Relaxed surfaces of GeSb2Te5 (C2/m)

Miller indices refer to the conventional cell with roughly a = 22.0 Å, b = 4.1 Å, c = 17.4 Å, beta = 125.9°. A slab's termination, or an adsorbate's site, needn't be the most stable one. Unless it was free, the lattice is the bulk crystal's, which may come from another functional.

A (20-1) slab (2 Ge, 4 Sb and 10 Te atoms), relaxed in r2SCAN+rVV10 with the first 8 atoms held:
16
Lattice="4.0584 0 0 2.0292 13.9255 0 0 0 24.3288" pbc="T T F"
Te 2.029 12.729 10.016
Ge 2.029 7.688 10.571
Te 2.029 2.646 11.126
Sb 4.058 10.875 11.621
Te 4.058 6.131 11.874
Sb 4.058 0.748 12.456
Te 2.029 9.316 12.995
Te 4.058 13.165 14.002
Te 4.066 2.291 7.15
Te 2.027 6.091 8.112
Sb 2.045 0.946 8.72
Te 4.068 9.283 9.285
Sb 4.06 4.529 9.438
Te 0.781 3.099 14.41
Ge 1.498 1.114 15.85
Te 3.53 0.705 17.457

A (001) slab (2 Ge, 4 Sb and 10 Te atoms), relaxed in r2SCAN+rVV10 with the first 5 atoms held:
16
Lattice="4.0584 0 0 -2.0292 10.6069 0 0 0 26.1322" pbc="T T F"
Te 2.029 3.631 11.436
Te 0 7.333 11.874
Sb 0 4.779 13.169
Te 0 2.108 15.111
Te 2.029 6.116 15.224
Sb -0.001 7.866 7.273
Te -0.001 5.301 8.3
Te 2.028 8.947 8.944
Ge 2.029 6.197 10.221
Te 0.002 9.471 15.401
Sb 2.029 3.473 16.85
Ge 2.03 10.541 17.069
Sb 0 7.157 17.28
Te 2.029 1.161 18.642
Te 0 4.533 18.773
Te 2.029 8.431 18.96
